Relaxed structures from a DFT study of Te on C's site at the coherent twin boundary on (111) in C (Fd-3m)

They can include metastable forms and reference structures, such as a clean host or a free molecule. Learned potentials proposed many of the starting structures, and made any amorphous part.

A guest at one site (C431Te), relaxed in r2SCAN:
432
Lattice="7.5515 -4.3599 0 0 8.7197 0 0 0 37.0507" pbc="T T T"
C 6.252 -2.178 1.439
C 2.505 -0.022 1.444
C 1.235 2.178 1.444
C 3.769 2.174 1.449
C 7.52 4.34 1.437
C 1.241 6.501 1.438
C 5.017 -0.01 1.48
C 7.532 -0.013 1.478
C 6.274 2.165 1.477
C 2.501 4.347 1.48
C 5.013 4.349 1.477
C 3.756 6.527 1.478
C 7.492 -2.895 1.92
C 2.517 1.451 1.916
C 1.24 7.932 1.919
C 3.76 -0.74 1.991
C 6.274 -0.736 1.992
C 5.016 1.443 1.994
C 7.534 1.436 1.988
C 1.241 3.624 1.992
C 3.758 3.62 1.994
C 6.271 3.619 1.983
C 2.501 5.799 1.991
C 5.012 5.805 1.988
C 7.491 -2.915 3.423
C 2.502 1.443 3.432
C 1.223 7.942 3.423
C 3.769 -0.74 3.55
C 7.537 1.442 3.546
C 6.271 3.62 3.539
C 5.019 5.804 3.546
C 6.284 -0.736 3.553
C 1.168 0.67 3.585
C 5.017 1.443 3.55
C 1.244 3.632 3.551
C 3.758 3.622 3.551
C 2.506 5.808 3.552
C 7.531 2.895 4.044
C 6.273 5.073 4.044
C 5.033 -1.463 4.074
C 7.549 -1.453 4.066
C 3.756 0.704 4.068
C 6.283 0.721 4.071
C 2.488 2.899 4.069
C 5.014 2.894 4.069
C 1.25 5.089 4.074
C 3.766 5.079 4.071
C 2.518 7.262 4.064
Te 1.439 0.836 5.507
C 5.058 -1.458 5.636
C 6.302 0.745 5.636
C 5.03 2.905 5.63
C 7.532 2.882 5.626
C 1.266 5.111 5.636
C 3.796 5.087 5.636
C 6.262 5.083 5.626
C 7.524 -1.356 5.673
C 3.855 0.689 5.664
C 2.523 2.997 5.666
C 2.585 7.196 5.671
C 6.282 2.171 6.145
C 5.02 4.356 6.145
C 6.301 -2.167 6.163
C 5.103 -0.007 6.166
C 7.541 0.065 6.157
C 3.778 2.182 6.169
C 7.408 4.278 6.207
C 2.545 4.425 6.167
C 1.273 6.542 6.163
C 3.825 6.5 6.156
C 2.802 -0.218 6.34
C 1.211 2.543 6.345
C 3.812 -2.186 7.726
C 6.305 -2.167 7.715
C 5.071 0.004 7.725
C 3.792 2.191 7.715
C 6.303 2.19 7.709
C 0.011 4.397 7.727
C 2.538 4.393 7.726
C 5.047 4.366 7.709
C 7.547 4.359 7.731
C 1.275 6.547 7.715
C 2.594 -0.044 7.784
C 1.258 2.272 7.786
C 5.056 -2.906 8.238
C 1.282 -0.73 8.239
C 6.318 -0.709 8.242
C 0.008 1.478 8.24
C 2.543 1.47 8.244
C 5.053 1.461 8.232
C 3.791 3.648 8.233
C 6.297 3.637 8.248
C 0.01 5.834 8.238
C 2.544 5.828 8.242
C 3.834 -0.738 8.294
C 1.276 3.692 8.296
C 5.055 -2.901 9.805
C 1.276 -0.718 9.804
C 3.817 -0.727 9.83
C 6.317 -0.714 9.809
C 0.015 1.467 9.804
C 2.538 1.467 9.805
C 5.052 1.463 9.802
C 3.792 3.646 9.802
C 6.302 3.64 9.806
C 1.277 3.672 9.831
C 0.014 5.831 9.806
C 2.539 5.831 9.809
C 3.8 -2.174 10.333
C 6.311 -2.169 10.322
C 0.016 0.011 10.317
C 2.54 0.009 10.322
C 5.061 0.011 10.331
C 1.276 2.198 10.322
C 3.794 2.192 10.319
C 6.307 2.191 10.322
C 0.016 4.38 10.333
C 2.538 4.38 10.332
C 5.05 4.369 10.322
C 1.276 6.553 10.322
C 3.794 -2.173 11.864
C 6.309 -2.17 11.858
C 0.016 0.01 11.855
C 2.534 0.01 11.857
C 5.055 0.012 11.863
C 1.275 2.191 11.857
C 3.792 2.191 11.857
C 6.308 2.19 11.859
C 0.014 4.375 11.864
C 2.537 4.374 11.864
C 5.05 4.369 11.859
C 1.274 6.551 11.858
C 6.309 -3.624 12.369
C 2.533 -1.444 12.371
C 5.051 -1.443 12.373
C 1.274 0.737 12.369
C 3.792 0.737 12.37
C 6.309 0.739 12.377
C 0.015 2.918 12.371
C 2.533 2.917 12.37
C 5.05 2.917 12.371
C 1.275 5.098 12.373
C 3.793 5.096 12.377
C 0.015 7.277 12.369
C 6.307 -3.625 13.906
C 2.531 -1.444 13.907
C 5.049 -1.444 13.908
C 1.272 0.735 13.906
C 3.789 0.736 13.907
C 6.306 0.737 13.91
C 0.014 2.916 13.907
C 2.531 2.915 13.907
C 5.048 2.915 13.907
C 1.272 5.096 13.908
C 3.79 5.095 13.91
C 0.013 7.276 13.907
C 5.048 -2.898 14.42
C 1.271 -0.718 14.418
C 3.789 -0.718 14.419
C 6.306 -0.718 14.42
C 0.013 1.462 14.418
C 2.53 1.462 14.418
C 5.047 1.462 14.42
C 1.272 3.642 14.419
C 3.789 3.641 14.42
C 6.306 3.642 14.419
C 0.013 5.822 14.42
C 2.53 5.822 14.42
C 5.046 -2.9 15.956
C 1.269 -0.719 15.955
C 3.786 -0.719 15.955
C 6.304 -0.72 15.956
C 0.011 1.46 15.955
C 2.528 1.46 15.955
C 5.045 1.461 15.956
C 1.269 3.64 15.955
C 3.786 3.64 15.956
C 6.304 3.64 15.955
C 0.011 5.821 15.956
C 2.528 5.82 15.956
C 3.786 -2.173 16.467
C 6.303 -2.173 16.467
C 0.01 0.007 16.467
C 2.527 0.007 16.467
C 5.044 0.007 16.467
C 1.269 2.186 16.467
C 3.786 2.186 16.467
C 6.303 2.187 16.467
C 0.01 4.367 16.467
C 2.527 4.366 16.467
C 5.044 4.366 16.467
C 1.269 6.547 16.467
C 3.784 -2.175 18.003
C 6.301 -2.175 18.003
C 0.008 0.005 18.003
C 2.525 0.005 18.003
C 5.042 0.005 18.003
C 1.266 2.185 18.003
C 3.783 2.185 18.003
C 6.301 2.185 18.003
C 0.008 4.365 18.003
C 2.525 4.365 18.003
C 5.042 4.365 18.003
C 1.266 6.545 18.003
C 6.3 -3.629 18.515
C 2.524 -1.449 18.515
C 5.042 -1.449 18.515
C 1.266 0.731 18.515
C 3.783 0.731 18.515
C 6.3 0.731 18.515
C 0.007 2.911 18.515
C 2.524 2.911 18.515
C 5.041 2.911 18.515
C 1.266 5.091 18.515
C 3.783 5.091 18.515
C 0.007 7.271 18.515
C 6.298 -3.63 20.051
C 2.522 -1.45 20.051
C 5.039 -1.45 20.051
C 1.263 0.73 20.051
C 3.781 0.73 20.051
C 6.298 0.73 20.051
C 0.005 2.91 20.051
C 2.522 2.91 20.051
C 5.039 2.91 20.051
C 1.264 5.09 20.051
C 3.781 5.09 20.051
C 0.005 7.27 20.051
C 5.039 -2.904 20.562
C 1.263 -0.724 20.562
C 3.78 -0.724 20.562
C 6.297 -0.724 20.562
C 0.004 1.456 20.562
C 2.521 1.456 20.562
C 5.039 1.456 20.562
C 1.263 3.636 20.562
C 3.78 3.636 20.562
C 6.297 3.636 20.562
C 0.004 5.816 20.562
C 2.521 5.816 20.562
C 5.036 -2.905 22.099
C 1.261 -0.725 22.099
C 3.778 -0.725 22.099
C 6.295 -0.725 22.099
C 0.002 1.455 22.099
C 2.519 1.455 22.099
C 5.036 1.455 22.099
C 1.261 3.635 22.099
C 3.778 3.634 22.099
C 6.295 3.634 22.099
C 0.002 5.814 22.099
C 2.519 5.814 22.099
C 3.777 -2.179 22.61
C 6.294 -2.179 22.61
C 0.001 0.001 22.61
C 2.518 0.001 22.61
C 5.036 0.001 22.61
C 1.26 2.181 22.61
C 3.777 2.181 22.61
C 6.294 2.181 22.61
C 0.001 4.361 22.61
C 2.518 4.361 22.61
C 5.036 4.361 22.61
C 1.26 6.541 22.61
C 6.292 -2.181 24.146
C 2.516 -0.001 24.146
C 5.033 -0.001 24.146
C 7.551 -0.001 24.146
C 1.258 2.179 24.146
C 3.775 2.179 24.146
C 6.292 2.179 24.146
C 2.516 4.359 24.146
C 5.033 4.359 24.146
C 7.551 4.359 24.146
C 1.258 6.539 24.146
C 3.775 6.539 24.146
C 5.033 -1.454 24.658
C 7.55 -1.454 24.658
C 1.257 0.726 24.658
C 3.774 0.726 24.658
C 6.291 0.726 24.658
C 2.516 2.905 24.658
C 5.033 2.905 24.658
C 7.55 2.905 24.658
C 1.257 5.085 24.658
C 3.774 5.085 24.658
C 6.291 5.085 24.658
C 2.516 7.265 24.658
C 5.03 -1.456 26.193
C 7.548 -1.456 26.193
C 1.255 0.724 26.193
C 3.772 0.724 26.193
C 6.289 0.724 26.193
C 2.513 2.904 26.193
C 5.03 2.904 26.193
C 7.548 2.904 26.193
C 1.255 5.084 26.193
C 3.772 5.084 26.193
C 6.289 5.084 26.193
C 2.513 7.264 26.193
C 7.547 -2.91 26.708
C 3.771 -0.73 26.708
C 6.288 -0.73 26.708
C 2.513 1.45 26.708
C 5.03 1.45 26.708
C 7.547 1.45 26.708
C 1.254 3.63 26.708
C 3.771 3.63 26.708
C 6.288 3.63 26.708
C 2.513 5.81 26.708
C 5.03 5.81 26.708
C 1.254 7.99 26.708
C 7.544 -2.911 28.268
C 3.768 -0.731 28.268
C 6.286 -0.731 28.268
C 2.51 1.449 28.268
C 5.027 1.449 28.268
C 7.544 1.449 28.268
C 1.251 3.628 28.268
C 3.769 3.628 28.268
C 6.286 3.628 28.268
C 2.51 5.808 28.268
C 5.027 5.808 28.268
C 1.251 7.988 28.268
C 5.026 -1.458 28.784
C 7.544 -1.459 28.784
C 1.251 0.721 28.784
C 3.768 0.722 28.784
C 6.285 0.721 28.784
C 2.509 2.901 28.784
C 5.026 2.901 28.784
C 7.544 2.901 28.784
C 1.251 5.081 28.784
C 3.768 5.081 28.784
C 6.285 5.081 28.784
C 2.509 7.261 28.784
C 5.024 -1.46 30.318
C 7.541 -1.46 30.318
C 1.248 0.72 30.318
C 3.766 0.72 30.318
C 6.283 0.72 30.318
C 2.507 2.9 30.318
C 5.024 2.9 30.319
C 7.541 2.9 30.318
C 1.248 5.08 30.318
C 3.766 5.08 30.318
C 6.283 5.08 30.318
C 2.507 7.26 30.318
C 6.282 -2.187 30.83
C 2.506 -0.007 30.83
C 5.023 -0.007 30.83
C 7.541 -0.007 30.83
C 1.248 2.172 30.83
C 3.765 2.173 30.831
C 6.282 2.173 30.83
C 2.507 4.352 30.83
C 5.023 4.353 30.83
C 7.541 4.353 30.83
C 1.248 6.532 30.83
C 3.765 6.533 30.83
C 6.279 -2.188 32.367
C 2.504 -0.008 32.366
C 5.021 -0.008 32.366
C 7.538 -0.009 32.366
C 1.246 2.171 32.366
C 3.763 2.172 32.367
C 6.28 2.171 32.366
C 2.504 4.351 32.366
C 5.021 4.352 32.366
C 7.539 4.351 32.366
C 1.246 6.531 32.367
C 3.762 6.531 32.366
C 7.537 -2.915 32.878
C 3.761 -0.735 32.877
C 6.278 -0.735 32.878
C 2.504 1.444 32.879
C 5.021 1.445 32.878
C 7.538 1.443 32.878
C 1.245 3.623 32.877
C 3.763 3.625 32.878
C 6.28 3.624 32.877
C 2.504 5.803 32.878
C 5.02 5.805 32.878
C 1.245 7.984 32.878
C 7.535 -2.916 34.415
C 3.759 -0.736 34.412
C 6.275 -0.736 34.414
C 2.502 1.443 34.416
C 5.02 1.444 34.415
C 7.536 1.44 34.414
C 1.243 3.622 34.412
C 3.761 3.624 34.415
C 6.277 3.623 34.412
C 2.501 5.801 34.414
C 5.016 5.804 34.414
C 1.243 7.981 34.415
C 5.014 -1.461 34.924
C 7.533 -1.462 34.924
C 1.242 0.716 34.926
C 3.761 0.716 34.926
C 6.277 0.716 34.929
C 2.502 2.897 34.926
C 5.021 2.898 34.926
C 7.534 2.893 34.924
C 1.242 5.07 34.924
C 3.759 5.076 34.929
C 6.273 5.077 34.924
C 2.501 7.253 34.924
C 5.01 -1.461 36.459
C 7.528 -1.462 36.459
C 1.239 0.714 36.462
C 3.762 0.716 36.463
C 6.275 0.714 36.47
C 2.502 2.898 36.463
C 5.021 2.897 36.462
C 7.532 2.889 36.459
C 1.241 5.067 36.459
C 3.757 5.075 36.47
C 6.269 5.077 36.459
C 2.5 7.248 36.459
C 6.26 -2.183 36.963
C 2.503 -0.018 36.968
C 5.016 -0.011 36.983
C 7.533 -0.013 36.981
C 1.237 2.175 36.968
C 3.768 2.174 36.969
C 6.275 2.166 36.981
C 2.5 4.347 36.983
C 5.015 4.349 36.981
C 7.525 4.343 36.963
C 1.241 6.511 36.962
C 3.756 6.528 36.981

A guest at one site (C431Te), relaxed in r2SCAN:
432
Lattice="7.5515 -4.3599 0 0 8.7197 0 0 0 37.0507" pbc="T T T"
C 2.549 -0.02 1.437
C 1.282 2.178 1.445
C 3.816 2.182 1.44
C 1.276 6.502 1.439
C 0.012 8.698 1.445
C 6.3 -2.185 1.45
C 5.055 -0.011 1.478
C 6.313 2.168 1.479
C 0.016 4.347 1.481
C 2.537 4.347 1.479
C 5.052 4.35 1.481
C 3.795 6.525 1.478
C 0 1.452 1.917
C 2.577 1.465 1.921
C 1.277 7.932 1.92
C 5.053 -2.917 1.995
C 3.798 -0.741 1.984
C 6.31 -0.739 1.995
C 5.057 1.445 1.989
C 1.277 3.624 1.993
C 3.795 3.624 1.993
C 6.309 3.62 1.992
C 0.017 5.799 1.992
C 2.534 5.796 1.989
C 0.016 1.443 3.433
C 2.578 1.445 3.423
C 1.295 7.942 3.423
C 3.797 -0.74 3.54
C 5.05 1.445 3.547
C 2.532 5.802 3.547
C 5.052 -2.917 3.551
C 6.31 -0.738 3.552
C 1.35 0.671 3.586
C 1.273 3.632 3.551
C 3.785 3.624 3.554
C 6.3 3.62 3.551
C 0.011 5.808 3.553
C 2.538 -1.465 4.045
C 3.795 0.713 4.045
C 5.055 -1.466 4.07
C 6.302 0.719 4.072
C 0.029 2.899 4.07
C 2.519 2.907 4.066
C 5.036 2.897 4.075
C 1.267 5.089 4.075
C 3.786 5.081 4.072
C 6.313 5.064 4.069
C 0 7.262 4.065
Te 1.077 0.834 5.507
C 5.038 -1.455 5.631
C 3.807 0.723 5.627
C 6.272 0.726 5.637
C 5.01 2.901 5.637
C 1.251 5.11 5.637
C 3.766 5.105 5.637
C 2.536 7.242 5.627
C 7.545 -1.364 5.667
C 7.483 2.835 5.672
C 2.544 3.002 5.674
C 6.213 5.048 5.666
C 5.048 -0.004 6.146
C 3.786 6.531 6.146
C 6.291 -2.178 6.17
C 2.661 -0.083 6.208
C 7.524 0.064 6.168
C 6.243 2.139 6.158
C 3.767 2.192 6.164
C 2.528 4.424 6.158
C 4.966 4.352 6.167
C 1.244 6.541 6.164
C 1.306 2.541 6.345
C 7.265 4.14 6.342
C 3.765 -2.17 7.71
C 6.276 -2.17 7.716
C 2.521 -0.002 7.732
C 5.021 0.005 7.71
C 7.53 0.032 7.727
C 3.763 2.192 7.716
C 6.256 2.173 7.727
C 2.505 4.396 7.728
C 4.997 4.363 7.726
C 1.242 6.546 7.716
C 1.259 2.271 7.787
C 7.474 4.315 7.786
C 7.525 -2.891 8.245
C 3.771 -0.724 8.249
C 6.278 -0.712 8.234
C 2.509 1.477 8.241
C 5.012 1.453 8.239
C 7.524 1.467 8.243
C 3.751 3.65 8.243
C 2.507 5.833 8.239
C 5.015 5.82 8.233
C 1.235 7.989 8.24
C 6.234 3.621 8.295
C 1.24 3.691 8.296
C 7.53 -2.894 9.806
C 3.766 -0.72 9.807
C 6.277 -0.714 9.803
C 2.502 1.466 9.805
C 5.013 1.458 9.806
C 7.53 1.47 9.81
C 3.751 3.645 9.81
C 6.252 3.632 9.831
C 1.24 3.671 9.832
C 2.503 5.83 9.806
C 5.016 5.822 9.803
C 1.241 8.001 9.805
C 3.761 -2.169 10.323
C 6.274 -2.169 10.32
C 2.501 0.01 10.318
C 5.018 0.008 10.323
C 7.53 0.019 10.333
C 1.241 2.197 10.323
C 3.757 2.19 10.323
C 6.268 2.185 10.334
C 2.501 4.38 10.334
C 5.007 4.37 10.332
C 7.528 4.368 10.323
C 1.241 6.552 10.323
C 7.534 -4.35 11.858
C 3.761 -2.17 11.86
C 6.276 -2.17 11.858
C 2.501 0.01 11.856
C 5.019 0.009 11.86
C 7.531 0.013 11.864
C 1.242 2.19 11.858
C 3.759 2.189 11.859
C 6.274 2.186 11.865
C 2.503 4.374 11.865
C 5.013 4.371 11.864
C 1.242 6.55 11.859
C 6.276 -3.623 12.371
C 2.502 -1.443 12.37
C 5.019 -1.444 12.372
C 7.535 -1.443 12.371
C 1.243 0.736 12.369
C 3.76 0.736 12.37
C 6.275 0.735 12.378
C 2.502 2.917 12.372
C 5.017 2.916 12.374
C 7.535 2.915 12.372
C 1.242 5.098 12.374
C 3.76 5.098 12.378
C 6.279 -3.625 13.908
C 2.503 -1.445 13.907
C 5.021 -1.445 13.908
C 7.537 -1.445 13.908
C 1.245 0.735 13.907
C 3.762 0.735 13.907
C 6.278 0.734 13.911
C 2.503 2.915 13.908
C 5.02 2.915 13.909
C 7.538 2.915 13.908
C 1.244 5.096 13.909
C 3.762 5.096 13.911
C 5.021 -2.898 14.421
C 7.538 -2.899 14.419
C 1.245 -0.719 14.419
C 3.763 -0.719 14.42
C 6.28 -0.719 14.421
C 2.504 1.461 14.419
C 5.02 1.461 14.421
C 7.538 1.461 14.421
C 1.245 3.641 14.42
C 3.762 3.641 14.421
C 6.28 3.641 14.42
C 2.504 5.822 14.421
C 5.024 -2.9 15.957
C 7.541 -2.9 15.956
C 1.248 -0.72 15.956
C 3.765 -0.72 15.956
C 6.282 -0.721 15.957
C 2.506 1.46 15.956
C 5.023 1.46 15.957
C 7.54 1.46 15.957
C 1.247 3.64 15.956
C 3.764 3.64 15.957
C 6.282 3.64 15.956
C 2.506 5.82 15.957
C 7.541 -4.354 16.468
C 3.765 -2.174 16.468
C 6.283 -2.174 16.468
C 2.507 0.006 16.468
C 5.024 0.006 16.468
C 7.541 0.006 16.468
C 1.248 2.186 16.468
C 3.765 2.186 16.468
C 6.282 2.186 16.468
C 2.507 4.366 16.468
C 5.024 4.366 16.468
C 1.248 6.546 16.468
C 7.543 -4.355 18.004
C 3.768 -2.175 18.004
C 6.285 -2.175 18.004
C 2.509 0.005 18.004
C 5.026 0.005 18.004
C 7.543 0.005 18.004
C 1.251 2.185 18.004
C 3.767 2.185 18.004
C 6.285 2.185 18.004
C 2.509 4.365 18.004
C 5.026 4.364 18.004
C 1.25 6.545 18.004
C 6.286 -3.629 18.516
C 2.51 -1.449 18.516
C 5.027 -1.449 18.516
C 7.544 -1.449 18.516
C 1.251 0.731 18.516
C 3.768 0.731 18.516
C 6.286 0.731 18.516
C 2.51 2.911 18.516
C 5.027 2.911 18.516
C 7.544 2.911 18.516
C 1.251 5.091 18.516
C 3.768 5.091 18.516
C 6.288 -3.63 20.052
C 2.512 -1.45 20.052
C 5.029 -1.451 20.052
C 7.546 -1.451 20.052
C 1.253 0.729 20.052
C 3.771 0.729 20.052
C 6.288 0.729 20.052
C 2.512 2.909 20.052
C 5.029 2.909 20.052
C 7.546 2.909 20.052
C 1.253 5.089 20.052
C 3.771 5.089 20.052
C 5.03 -2.904 20.563
C 7.547 -2.904 20.563
C 1.254 -0.724 20.563
C 3.771 -0.724 20.563
C 6.289 -0.724 20.563
C 2.513 1.456 20.563
C 5.03 1.456 20.563
C 7.547 1.456 20.563
C 1.254 3.636 20.563
C 3.771 3.636 20.563
C 6.288 3.636 20.563
C 2.513 5.815 20.563
C 5.032 -2.906 22.099
C 7.549 -2.906 22.099
C 1.256 -0.726 22.099
C 3.774 -0.726 22.099
C 6.291 -0.726 22.099
C 2.515 1.454 22.099
C 5.032 1.454 22.099
C 7.549 1.454 22.099
C 1.256 3.634 22.099
C 3.774 3.634 22.099
C 6.291 3.634 22.099
C 2.515 5.814 22.099
C 7.55 -4.359 22.611
C 3.774 -2.179 22.611
C 6.291 -2.179 22.611
C 2.516 0 22.611
C 5.033 0 22.611
C 7.55 0 22.611
C 1.257 2.18 22.611
C 3.774 2.18 22.611
C 6.291 2.18 22.611
C 2.516 4.36 22.611
C 5.033 4.36 22.611
C 1.257 6.54 22.611
C 3.777 -2.181 24.147
C 6.294 -2.181 24.147
C 0.001 -0.001 24.147
C 2.518 -0.001 24.147
C 5.035 -0.001 24.147
C 1.259 2.179 24.147
C 3.777 2.179 24.147
C 6.294 2.179 24.147
C 0.001 4.359 24.147
C 2.518 4.359 24.147
C 5.035 4.359 24.147
C 1.259 6.539 24.147
C 6.294 -3.635 24.659
C 2.519 -1.455 24.659
C 5.036 -1.455 24.659
C 1.26 0.725 24.659
C 3.777 0.725 24.659
C 6.294 0.725 24.659
C 0.002 2.905 24.659
C 2.519 2.905 24.659
C 5.036 2.905 24.659
C 1.26 5.085 24.659
C 3.777 5.085 24.659
C 0.002 7.265 24.659
C 6.297 -3.636 26.194
C 2.521 -1.456 26.194
C 5.038 -1.456 26.194
C 1.262 0.724 26.194
C 3.78 0.724 26.194
C 6.297 0.724 26.194
C 0.004 2.904 26.194
C 2.521 2.904 26.194
C 5.038 2.904 26.194
C 1.262 5.084 26.194
C 3.78 5.084 26.194
C 0.004 7.264 26.194
C 5.039 -2.91 26.709
C 1.263 -0.73 26.709
C 3.78 -0.73 26.709
C 6.297 -0.73 26.709
C 0.005 1.45 26.709
C 2.522 1.45 26.709
C 5.039 1.45 26.709
C 1.263 3.63 26.709
C 3.78 3.63 26.709
C 6.297 3.63 26.709
C 0.005 5.81 26.709
C 2.522 5.81 26.709
C 5.042 -2.911 28.269
C 1.266 -0.732 28.269
C 3.783 -0.732 28.269
C 6.3 -0.732 28.269
C 0.007 1.448 28.269
C 2.524 1.448 28.269
C 5.042 1.448 28.269
C 1.266 3.628 28.269
C 3.783 3.628 28.269
C 6.3 3.628 28.269
C 0.007 5.808 28.269
C 2.524 5.808 28.269
C 6.301 -3.638 28.785
C 2.525 -1.459 28.785
C 5.042 -1.459 28.785
C 1.267 0.721 28.784
C 3.784 0.721 28.785
C 6.301 0.721 28.785
C 0.008 2.901 28.785
C 2.525 2.901 28.785
C 5.042 2.901 28.785
C 1.266 5.081 28.785
C 3.784 5.081 28.785
C 0.008 7.261 28.785
C 6.303 -3.64 30.319
C 5.044 -1.46 30.319
C 1.269 0.72 30.319
C 3.786 0.72 30.319
C 6.303 0.72 30.319
C 0.01 2.9 30.319
C 2.527 2.9 30.319
C 5.045 2.9 30.319
C 1.269 5.08 30.319
C 3.786 5.08 30.319
C 0.01 7.26 30.319
C 2.527 7.26 30.319
C 6.304 -2.187 30.832
C 0.011 -0.007 30.831
C 2.528 -0.007 30.831
C 5.045 -0.007 30.831
C 1.269 2.172 30.831
C 3.787 2.173 30.831
C 6.304 2.173 30.831
C 0.011 4.352 30.831
C 2.528 4.352 30.831
C 5.045 4.353 30.831
C 1.269 6.532 30.831
C 3.787 6.533 30.831
C 6.306 -2.188 32.368
C 0.013 -0.008 32.367
C 2.53 -0.009 32.367
C 5.047 -0.008 32.367
C 1.272 2.171 32.367
C 3.789 2.172 32.368
C 6.307 2.171 32.367
C 0.013 4.351 32.367
C 2.53 4.351 32.367
C 5.048 4.352 32.367
C 1.272 6.531 32.368
C 3.789 6.531 32.367
C 3.789 -0.735 32.878
C 6.306 -0.735 32.879
C 0.013 1.444 32.88
C 2.531 1.444 32.879
C 5.049 1.445 32.879
C 1.272 3.623 32.878
C 3.79 3.625 32.879
C 6.307 3.625 32.878
C 0.014 5.803 32.879
C 2.531 5.803 32.879
C 5.047 5.804 32.879
C 1.272 7.984 32.879
C 3.791 -0.737 34.413
C 6.308 -0.736 34.416
C 0.015 1.443 34.417
C 2.534 1.444 34.416
C 5.052 1.444 34.415
C 1.274 3.622 34.413
C 3.793 3.624 34.415
C 6.31 3.623 34.413
C 0.016 5.801 34.415
C 2.533 5.8 34.415
C 5.049 5.804 34.416
C 1.275 7.981 34.416
C 5.048 -1.462 34.927
C 1.275 0.716 34.927
C 3.795 0.717 34.925
C 6.31 0.716 34.93
C 0.015 2.897 34.927
C 2.536 2.898 34.925
C 5.055 2.899 34.925
C 1.275 5.071 34.925
C 3.792 5.076 34.93
C 6.307 5.076 34.927
C 0.016 7.253 34.925
C 2.534 7.253 34.925
C 5.048 -1.463 36.463
C 1.278 0.714 36.462
C 3.8 0.717 36.46
C 6.311 0.715 36.471
C 0.015 2.898 36.464
C 2.54 2.898 36.46
C 5.059 2.899 36.46
C 1.276 5.067 36.46
C 3.794 5.074 36.471
C 6.307 5.076 36.464
C 0.018 7.248 36.46
C 2.537 7.249 36.46
C 6.301 -2.186 36.97
C 2.544 -0.017 36.964
C 5.054 -0.011 36.982
C 1.28 2.175 36.969
C 3.809 2.177 36.964
C 6.313 2.168 36.982
C 0.017 4.347 36.984
C 2.536 4.347 36.982
C 5.053 4.349 36.984
C 1.277 6.511 36.963
C 3.794 6.526 36.982
C 0.014 8.702 36.969
